Relaxed structures: Fm-3m Pt(111) on Ima2 Ca2Ga2O5(010)

12 cells of Pt(111) on 1 of Ca2Ga2O5(010), with [10-1] along [001]; the film is strained by +0.8% and −4.0% in the plane and +2.2% along its normal. The learned potential PET-MAD placed the film on the substrate, for up to three pairs of terminations. DFT then relaxed up to 6 Å on each side of the interface, with the rest of the substrate held and the rest of the film rigid, and the same atoms of each slab alone.

The interface (Ca28Ga28O70Pt72), relaxed in r2SCAN+rVV10:
198
Lattice="5.3456 0 0 0 14.5744 0 0 0 46.08" pbc="T T F"
O 4.321 14.499 6.899
O 0.966 7.349 6.965
O 0.661 10.903 7.286
O 2.605 2.127 7.513
O 2.974 5.313 7.601
Ca 0.232 1.568 7.752
Ga 2.335 10.752 7.787
Ca 5.219 5.728 7.93
Ga 3.002 0.343 8.04
Ga 2.431 7.142 8.044
Ca 5.245 8.951 8.079
Ca 5.266 12.844 8.081
O 2.944 9.092 8.182
Ga 2.473 3.733 8.36
O 3.184 12.1 8.532
O 0.593 3.687 8.673
O 1.438 0.03 9.019
O 4.076 7.094 9.393
O 4.079 0.369 9.591
O 1.45 6.929 9.613
O 3.296 3.6 10.056
Ga 5.17 3.606 10.39
O 0.281 9.372 10.36
O 0.256 12.562 10.428
Ca 2.694 8.796 10.615
Ca 2.703 12.98 10.554
Ga 0.06 7.274 10.808
Ga 0.077 14.538 10.824
Ca 2.679 1.587 11.003
Ca 2.76 5.681 10.989
O 0.342 2.029 11.162
O 0.127 5.17 11.25
Ga 5.182 10.939 11.184
O 3.311 10.913 11.498
O 1.402 7.5 12.227
O 4.075 7.5 12.175
O 1.402 14.361 12.227
O 4.075 14.361 12.175
O 0.63 10.931 12.907
O 2.922 2.052 13.2
O 2.922 5.235 13.2
Ga 2.505 10.931 13.204
Ca 0.016 1.56 13.446
Ca 0.016 5.727 13.446
Ga 2.751 0 13.594
Ga 2.751 7.287 13.594
Ca 0.016 8.848 13.742
Ca 0.016 13.014 13.742
Ga 2.505 3.644 13.983
O 2.922 9.339 13.987
O 2.922 12.522 13.987
O 0.63 3.644 14.28
O 1.402 0.213 14.96
O 4.075 0.213 15.013
O 1.402 7.074 14.96
O 4.075 7.074 15.013
O 3.303 3.644 15.692
Ga 5.178 3.644 15.99
O 0.249 9.339 15.985
O 0.249 12.522 15.985
Ca 2.688 8.848 16.231
Ca 2.688 13.014 16.231
Ga 0.078 0 16.379
Ga 0.078 7.287 16.379
Ca 2.688 1.56 16.527
Ca 2.688 5.727 16.527
O 0.249 2.052 16.772
O 0.249 5.235 16.772
Ga 5.178 10.931 16.768
O 3.303 10.931 17.066
O 4.075 7.5 17.745
O 4.075 14.361 17.745
O 1.402 7.5 17.798
O 1.402 14.361 17.798
O 0.63 10.931 18.477
O 2.922 2.052 18.77
O 2.922 5.235 18.77
Ga 2.505 10.931 18.775
Ca 0.016 1.56 19.016
Ca 0.016 5.727 19.016
Ga 2.751 0 19.164
Ga 2.751 7.287 19.164
Ca 0.016 8.848 19.312
Ca 0.016 13.014 19.312
Ga 2.505 3.644 19.553
O 2.922 9.339 19.557
O 2.922 12.522 19.557
O 0.63 3.644 19.851
O 1.365 0.225 20.477
O 4.108 7.076 20.512
O 4.044 0.221 20.634
O 1.435 7.084 20.569
O 3.298 3.626 21.251
Ga 5.164 3.631 21.522
O 0.292 9.296 21.569
O 0.16 12.504 21.559
Ca 2.67 8.833 21.803
Ca 2.75 12.966 21.822
Ga 0.059 7.265 21.933
Ga 0.081 0.041 21.952
Ca 2.704 5.71 22.059
Ca 2.679 1.566 22.151
O 0.244 5.247 22.224
Ga 5.198 10.889 22.321
O 0.256 2.097 22.374
O 3.351 10.842 22.707
O 3.995 7.483 23.182
O 1.491 14.347 23.17
O 4.138 14.469 23.432
O 1.374 7.417 23.537
O 0.714 10.887 23.995
O 2.914 5.096 24.265
Ca 0.076 5.506 24.434
Ga 2.541 10.919 24.439
O 2.896 1.996 24.492
Ca 5.262 1.716 24.631
Ga 2.607 14.521 24.701
Ga 2.801 7.066 24.777
Ca 5.345 8.854 24.784
Ca 5.271 12.897 24.767
O 2.948 12.615 24.91
O 3.054 9.358 25.26
Ga 2.553 3.614 25.366
O 0.672 3.685 25.497
O 4.471 7.027 25.642
O 0.977 0.039 25.68
Pt 1.899 6.87 27.301
Pt 3.237 9.329 27.442
Pt 0.598 4.396 27.531
Pt 3.286 4.391 27.558
Pt 4.572 6.868 27.597
Pt 0.598 9.333 27.634
Pt 1.994 11.736 27.575
Pt 4.657 11.733 27.613
Pt 0.738 14.174 27.641
Pt 3.404 14.174 27.558
Pt 2.025 1.99 27.77
Pt 4.67 1.984 27.771
Pt 4.659 5.334 29.845
Pt 1.974 5.367 29.839
Pt 3.282 7.782 29.837
Pt 0.63 7.741 29.877
Pt 1.972 10.188 29.921
Pt 4.634 10.158 29.926
Pt 0.657 12.607 29.91
Pt 3.329 12.601 29.929
Pt 4.686 0.443 30.009
Pt 2.026 0.458 30.027
Pt 0.666 2.923 30.021
Pt 3.333 2.938 30.037
Pt 0.655 6.205 32.219
Pt 3.328 6.202 32.167
Pt 1.987 8.597 32.216
Pt 4.656 8.6 32.249
Pt 0.644 11.019 32.24
Pt 3.318 11.014 32.246
Pt 1.988 13.442 32.249
Pt 4.666 13.45 32.248
Pt 0.661 1.336 32.296
Pt 3.336 1.327 32.297
Pt 1.994 3.793 32.274
Pt 4.67 3.799 32.265
Pt 1.99 2.155 34.553
Pt 4.663 2.155 34.553
Pt 0.654 4.584 34.553
Pt 3.327 4.584 34.553
Pt 1.99 7.013 34.553
Pt 4.663 7.013 34.553
Pt 0.654 9.442 34.553
Pt 3.327 9.442 34.553
Pt 1.99 11.871 34.553
Pt 4.663 11.871 34.553
Pt 0.654 14.3 34.553
Pt 3.327 14.3 34.553
Pt 1.991 0.533 36.855
Pt 4.664 0.533 36.855
Pt 0.655 2.962 36.855
Pt 3.327 2.962 36.855
Pt 1.991 5.391 36.855
Pt 4.664 5.391 36.855
Pt 0.655 7.82 36.855
Pt 3.327 7.82 36.855
Pt 1.991 10.249 36.855
Pt 4.664 10.249 36.855
Pt 0.655 12.678 36.855
Pt 3.327 12.678 36.855
Pt 0.655 1.328 39.198
Pt 3.327 1.328 39.198
Pt 1.991 3.757 39.198
Pt 4.664 3.757 39.198
Pt 0.655 6.186 39.198
Pt 3.327 6.186 39.198
Pt 1.991 8.615 39.198
Pt 4.664 8.615 39.198
Pt 0.655 11.044 39.198
Pt 3.327 11.044 39.198
Pt 1.991 13.473 39.198
Pt 4.664 13.473 39.198

The strained slab of Fm-3m Pt(111) alone (Pt72), relaxed in r2SCAN+rVV10:
72
Lattice="5.3456 0 0 0 14.5744 0 0 0 25.6" pbc="T T F"
Pt 1.957 2.097 7.025
Pt 4.63 2.096 7.024
Pt 0.621 4.526 7.025
Pt 3.294 4.526 7.024
Pt 1.957 6.955 7.025
Pt 4.63 6.955 7.024
Pt 0.621 9.384 7.024
Pt 3.293 9.384 7.024
Pt 1.957 11.813 7.025
Pt 4.63 11.813 7.024
Pt 0.621 14.242 7.025
Pt 3.293 14.242 7.024
Pt 1.961 0.454 9.347
Pt 4.634 0.455 9.347
Pt 0.625 2.883 9.347
Pt 3.298 2.883 9.347
Pt 1.961 5.312 9.347
Pt 4.634 5.313 9.347
Pt 0.625 7.742 9.347
Pt 3.298 7.742 9.347
Pt 1.961 10.17 9.347
Pt 4.634 10.171 9.347
Pt 0.625 12.6 9.347
Pt 3.298 12.6 9.347
Pt 0.629 1.256 11.652
Pt 3.302 1.256 11.652
Pt 1.965 3.685 11.652
Pt 4.638 3.685 11.652
Pt 0.629 6.114 11.652
Pt 3.302 6.114 11.652
Pt 1.966 8.543 11.652
Pt 4.638 8.543 11.652
Pt 0.629 10.972 11.652
Pt 3.302 10.972 11.652
Pt 1.966 13.401 11.652
Pt 4.638 13.401 11.652
Pt 1.968 2.054 13.951
Pt 4.641 2.054 13.951
Pt 0.632 4.483 13.951
Pt 3.305 4.483 13.951
Pt 1.968 6.912 13.951
Pt 4.641 6.912 13.951
Pt 0.632 9.341 13.951
Pt 3.305 9.341 13.951
Pt 1.968 11.77 13.951
Pt 4.641 11.77 13.951
Pt 0.632 14.199 13.951
Pt 3.305 14.199 13.951
Pt 1.969 0.433 16.253
Pt 4.642 0.433 16.253
Pt 0.633 2.862 16.253
Pt 3.305 2.862 16.253
Pt 1.969 5.291 16.253
Pt 4.642 5.291 16.253
Pt 0.633 7.72 16.253
Pt 3.305 7.72 16.253
Pt 1.969 10.149 16.253
Pt 4.642 10.149 16.253
Pt 0.633 12.578 16.253
Pt 3.305 12.578 16.253
Pt 0.633 1.227 18.596
Pt 3.305 1.227 18.596
Pt 1.969 3.656 18.596
Pt 4.642 3.656 18.596
Pt 0.633 6.085 18.596
Pt 3.305 6.085 18.596
Pt 1.969 8.514 18.596
Pt 4.642 8.514 18.596
Pt 0.633 10.944 18.596
Pt 3.305 10.944 18.596
Pt 1.969 13.373 18.596
Pt 4.642 13.373 18.596

The interface (Ca28Ga28O70Pt72), relaxed in r2SCAN+rVV10:
198
Lattice="5.3456 0 0 0 14.5744 0 0 0 46.08" pbc="T T F"
O 1.135 7.356 6.918
O 1.134 14.507 6.919
O 0.627 10.93 7.32
O 3.067 2.041 7.548
O 3.063 5.251 7.545
Ga 2.344 10.927 7.736
Ca 5.335 5.705 7.843
Ca 5.335 1.585 7.851
Ga 2.546 0.203 8.029
Ga 2.546 7.092 8.03
Ca 5.325 8.951 8.041
Ca 5.324 12.91 8.041
O 3.025 9.343 8.239
O 3.023 12.51 8.241
Ga 2.588 3.647 8.281
O 0.711 3.646 8.627
O 4.104 0.163 9.237
O 4.104 7.12 9.24
O 1.469 0.322 9.554
O 1.469 6.966 9.553
O 3.329 3.645 10.017
Ga 5.196 3.645 10.338
O 0.266 9.338 10.345
O 0.263 12.525 10.345
Ca 2.707 13.031 10.549
Ca 2.705 8.831 10.552
Ga 0.074 7.301 10.76
Ga 0.074 14.561 10.761
Ca 2.735 1.608 10.944
Ca 2.733 5.681 10.944
Ga 5.187 10.931 11.135
O 0.163 2.063 11.163
O 0.165 5.223 11.166
O 3.307 10.931 11.434
O 4.075 7.5 12.124
O 4.075 14.361 12.124
O 1.402 7.5 12.177
O 1.402 14.361 12.177
O 0.63 10.931 12.856
O 2.922 2.052 13.149
O 2.922 5.235 13.149
Ga 2.505 10.931 13.154
Ca 0.016 1.56 13.395
Ca 0.016 5.727 13.395
Ga 2.751 0 13.543
Ga 2.751 7.287 13.543
Ca 0.016 8.848 13.691
Ca 0.016 13.014 13.691
Ga 2.505 3.644 13.932
O 2.922 9.339 13.936
O 2.922 12.522 13.936
O 0.63 3.644 14.23
O 1.402 0.213 14.909
O 1.402 7.074 14.909
O 4.075 0.213 14.962
O 4.075 7.074 14.962
O 3.303 3.644 15.641
Ga 5.178 3.644 15.939
O 0.249 9.339 15.935
O 0.249 12.522 15.935
Ca 2.688 8.848 16.18
Ca 2.688 13.014 16.18
Ga 0.078 0 16.328
Ga 0.078 7.287 16.328
Ca 2.688 1.56 16.476
Ca 2.688 5.727 16.476
O 0.249 2.052 16.721
O 0.249 5.235 16.721
Ga 5.178 10.931 16.717
O 3.303 10.931 17.015
O 1.402 7.5 17.747
O 4.075 7.5 17.694
O 1.402 14.361 17.747
O 4.075 14.361 17.694
O 0.63 10.931 18.426
O 2.922 2.052 18.72
O 2.922 5.235 18.72
Ga 2.505 10.931 18.724
Ca 0.016 1.56 18.965
Ca 0.016 5.727 18.965
Ga 2.751 0 19.113
Ga 2.751 7.287 19.113
Ca 0.016 8.848 19.261
Ca 0.016 13.014 19.261
Ga 2.505 3.644 19.502
O 2.922 9.339 19.507
O 2.922 12.522 19.507
O 0.63 3.644 19.8
O 1.369 0.224 20.433
O 1.376 7.055 20.411
O 4.048 0.22 20.594
O 4.047 7.086 20.592
O 3.309 3.635 21.2
Ga 5.176 3.658 21.489
O 0.25 9.32 21.459
O 0.164 12.519 21.554
Ca 2.735 8.872 21.697
Ca 2.757 12.991 21.789
Ga 0.09 0.073 21.913
Ga 0.116 7.297 21.877
Ca 2.666 5.689 21.988
Ca 2.69 1.581 22.128
O 0.26 5.254 22.248
O 0.263 2.111 22.321
Ga 5.207 10.883 22.282
O 3.353 10.847 22.644
O 1.55 7.532 23.121
O 1.497 14.375 23.146
O 4.241 7.541 23.415
O 4.131 14.53 23.408
O 0.714 10.844 23.965
O 3.013 5.229 24.244
O 2.883 2.1 24.445
Ga 2.559 10.891 24.369
Ca 5.334 5.633 24.48
Ga 2.767 7.249 24.537
Ca 5.258 1.789 24.589
Ca 5.284 12.923 24.666
Ga 2.615 14.538 24.701
O 2.95 12.597 24.811
Ca 0.084 8.878 24.897
O 3.046 9.298 25.189
Ga 2.542 3.726 25.305
O 0.662 3.792 25.442
O 0.935 0.07 25.624
O 1.327 7.085 25.644
Pt 3.308 14.259 27.432
Pt 0.499 4.462 27.51
Pt 3.197 4.462 27.541
Pt 4.37 6.955 27.452
Pt 3.154 9.434 27.453
Pt 1.712 6.933 27.598
Pt 1.889 11.827 27.574
Pt 4.558 11.82 27.558
Pt 0.623 14.241 27.584
Pt 1.915 2.057 27.709
Pt 4.564 2.068 27.681
Pt 0.482 9.427 27.681
Pt 0.47 5.99 29.828
Pt 3.153 6.025 29.846
Pt 4.527 8.429 29.877
Pt 1.863 8.455 29.895
Pt 3.241 10.844 29.878
Pt 1.947 13.315 29.906
Pt 4.613 13.327 29.865
Pt 3.242 1.144 29.973
Pt 0.57 1.18 29.977
Pt 1.864 3.609 29.966
Pt 4.529 3.602 29.965
Pt 0.569 10.92 29.957
Pt 1.903 0.269 32.238
Pt 4.575 0.268 32.226
Pt 1.876 5.17 32.218
Pt 4.55 5.178 32.208
Pt 0.549 7.568 32.185
Pt 3.222 7.581 32.206
Pt 1.907 9.987 32.234
Pt 4.577 9.994 32.218
Pt 0.577 12.424 32.243
Pt 3.252 12.411 32.189
Pt 0.546 2.729 32.274
Pt 3.22 2.732 32.258
Pt 1.9 1.881 34.53
Pt 4.573 1.881 34.53
Pt 0.564 4.31 34.53
Pt 3.237 4.31 34.53
Pt 1.9 6.739 34.53
Pt 4.573 6.739 34.53
Pt 0.564 9.168 34.53
Pt 3.237 9.168 34.53
Pt 1.9 11.597 34.53
Pt 4.573 11.597 34.53
Pt 0.564 14.026 34.53
Pt 3.237 14.026 34.53
Pt 0.564 1.073 36.831
Pt 3.237 1.073 36.831
Pt 1.901 3.502 36.831
Pt 4.574 3.502 36.831
Pt 0.564 5.931 36.831
Pt 3.237 5.931 36.831
Pt 1.901 8.36 36.831
Pt 4.574 8.36 36.831
Pt 0.564 10.789 36.831
Pt 3.237 10.789 36.831
Pt 1.901 13.218 36.831
Pt 4.574 13.218 36.831
Pt 1.901 0.278 39.175
Pt 4.574 0.278 39.175
Pt 0.564 2.707 39.175
Pt 3.237 2.707 39.175
Pt 1.901 5.136 39.175
Pt 4.574 5.136 39.175
Pt 0.564 7.565 39.175
Pt 3.237 7.565 39.175
Pt 1.901 9.994 39.175
Pt 4.574 9.994 39.175
Pt 0.564 12.423 39.175
Pt 3.237 12.423 39.175

The interface (Ca28Ga28O70Pt72), relaxed in r2SCAN+rVV10:
198
Lattice="5.3456 0 0 0 14.5744 0 0 0 46.08" pbc="T T F"
O 4.294 7.371 6.888
O 4.292 14.496 6.888
O 0.68 10.931 7.284
O 2.547 2.04 7.562
O 2.545 5.252 7.561
Ca 0.135 1.558 7.765
Ca 0.135 5.734 7.767
Ga 2.343 10.93 7.873
Ga 2.946 0.212 8.065
Ga 2.948 7.081 8.066
Ca 5.263 8.989 8.073
Ca 5.263 12.876 8.07
Ga 2.386 3.646 8.38
O 3.023 9.388 8.431
O 3.023 12.471 8.431
O 0.476 3.645 8.656
O 1.366 0.091 9.14
O 1.368 7.196 9.146
O 4.041 0.398 9.588
O 4.044 6.891 9.588
O 3.253 3.644 10.069
Ga 5.131 3.643 10.382
O 0.219 9.327 10.399
O 0.214 12.536 10.397
Ca 2.695 8.833 10.614
Ca 2.697 13.03 10.613
Ga 0.078 7.297 10.775
Ga 0.078 14.568 10.775
Ca 2.647 1.607 10.973
Ca 2.647 5.682 10.972
O 0.302 2.079 11.182
O 0.3 5.208 11.183
Ga 5.162 10.932 11.173
O 3.288 10.931 11.469
O 4.075 7.5 12.148
O 4.075 14.361 12.148
O 1.402 7.5 12.2
O 1.402 14.361 12.2
O 0.63 10.931 12.88
O 2.922 2.052 13.173
O 2.922 5.235 13.173
Ga 2.505 10.931 13.177
Ca 0.016 1.56 13.419
Ca 0.016 5.727 13.419
Ga 2.751 0 13.567
Ga 2.751 7.287 13.567
Ca 0.016 8.848 13.715
Ca 0.016 13.014 13.715
Ga 2.505 3.644 13.956
O 2.922 9.339 13.96
O 2.922 12.522 13.96
O 0.63 3.644 14.254
O 1.402 0.213 14.933
O 1.402 7.074 14.933
O 4.075 0.213 14.986
O 4.075 7.074 14.986
O 3.303 3.644 15.665
Ga 5.178 3.644 15.963
O 0.249 9.339 15.958
O 0.249 12.522 15.958
Ca 2.688 8.848 16.204
Ca 2.688 13.014 16.204
Ga 0.078 0 16.352
Ga 0.078 7.287 16.352
Ca 2.688 1.56 16.5
Ca 2.688 5.727 16.5
O 0.249 2.052 16.745
O 0.249 5.235 16.745
Ga 5.178 10.931 16.741
O 3.303 10.931 17.039
O 4.075 7.5 17.718
O 4.075 14.361 17.718
O 1.402 7.5 17.771
O 1.402 14.361 17.771
O 0.63 10.931 18.45
O 2.922 2.052 18.743
O 2.922 5.235 18.743
Ga 2.505 10.931 18.748
Ca 0.016 1.56 18.989
Ca 0.016 5.727 18.989
Ga 2.751 0 19.137
Ga 2.751 7.287 19.137
Ca 0.016 8.848 19.285
Ca 0.016 13.014 19.285
Ga 2.505 3.644 19.526
O 2.922 9.339 19.53
O 2.922 12.522 19.53
O 0.63 3.644 19.824
O 4.14 0.228 20.455
O 1.427 7.097 20.542
O 4.106 7.08 20.488
O 1.455 0.197 20.613
O 3.296 3.65 21.219
Ga 5.159 3.634 21.499
O 0.279 9.335 21.538
O 0.243 12.53 21.56
Ca 2.66 8.84 21.76
Ca 2.638 12.936 21.762
Ga 0.027 0.041 21.929
Ga 0.055 7.289 21.909
Ca 2.698 5.728 22.043
Ca 2.651 1.63 22.095
O 0.239 5.246 22.206
O 0.209 2.074 22.339
Ga 5.168 10.921 22.312
O 3.31 10.858 22.636
O 3.878 14.404 23.056
O 3.989 7.506 23.15
O 1.354 7.451 23.492
O 1.138 14.463 23.655
O 0.642 10.91 23.999
O 2.885 2.111 24.343
O 2.872 5.171 24.256
Ca 0.079 5.53 24.414
Ga 2.495 10.892 24.371
Ca 5.266 1.726 24.64
Ga 2.754 14.504 24.558
Ga 2.797 7.144 24.739
Ca 5.33 8.866 24.768
O 2.859 12.574 24.875
Ca 5.269 12.894 24.963
O 3.001 9.322 25.188
Ga 2.554 3.652 25.318
O 0.662 3.697 25.474
O 4.459 7.041 25.627
O 4.08 0.125 25.823
Pt 1.906 6.878 27.28
Pt 3.228 9.327 27.446
Pt 0.618 4.424 27.488
Pt 3.292 4.38 27.545
Pt 4.577 6.856 27.581
Pt 0.594 9.322 27.626
Pt 1.974 11.703 27.594
Pt 2.018 1.963 27.718
Pt 4.663 11.705 27.687
Pt 0.751 14.126 27.741
Pt 3.409 14.139 27.692
Pt 4.699 2.02 27.829
Pt 0.667 5.926 29.762
Pt 2.014 8.338 29.841
Pt 3.319 5.958 29.866
Pt 4.68 8.354 29.897
Pt 3.381 10.738 29.935
Pt 2.021 3.55 29.986
Pt 4.689 3.576 30.012
Pt 0.725 10.788 29.988
Pt 2.13 13.226 29.953
Pt 4.788 13.218 30.033
Pt 0.724 1.118 30.064
Pt 3.394 1.106 30.081
Pt 2.046 5.126 32.233
Pt 0.728 7.494 32.189
Pt 3.399 7.51 32.235
Pt 2.073 0.207 32.298
Pt 4.747 0.209 32.317
Pt 0.72 2.688 32.319
Pt 3.389 2.691 32.316
Pt 4.723 5.122 32.254
Pt 2.082 9.897 32.265
Pt 4.754 9.902 32.266
Pt 0.761 12.337 32.285
Pt 3.425 12.325 32.262
Pt 2.075 1.811 34.576
Pt 4.747 1.811 34.576
Pt 0.738 4.24 34.576
Pt 3.411 4.24 34.576
Pt 2.075 6.67 34.576
Pt 4.747 6.67 34.576
Pt 0.738 9.099 34.576
Pt 3.411 9.099 34.576
Pt 2.075 11.528 34.576
Pt 4.747 11.528 34.576
Pt 0.738 13.957 34.576
Pt 3.411 13.957 34.576
Pt 0.739 1.004 36.878
Pt 3.412 1.004 36.878
Pt 2.075 3.433 36.878
Pt 4.748 3.433 36.878
Pt 0.739 5.862 36.878
Pt 3.412 5.862 36.878
Pt 2.075 8.291 36.878
Pt 4.748 8.291 36.878
Pt 0.739 10.72 36.878
Pt 3.412 10.72 36.878
Pt 2.075 13.149 36.878
Pt 4.748 13.149 36.878
Pt 2.075 0.209 39.221
Pt 4.748 0.209 39.221
Pt 0.739 2.638 39.221
Pt 3.412 2.638 39.221
Pt 2.075 5.067 39.221
Pt 4.748 5.067 39.221
Pt 0.739 7.496 39.221
Pt 3.412 7.496 39.221
Pt 2.075 9.925 39.221
Pt 4.748 9.925 39.221
Pt 0.739 12.354 39.221
Pt 3.412 12.354 39.221
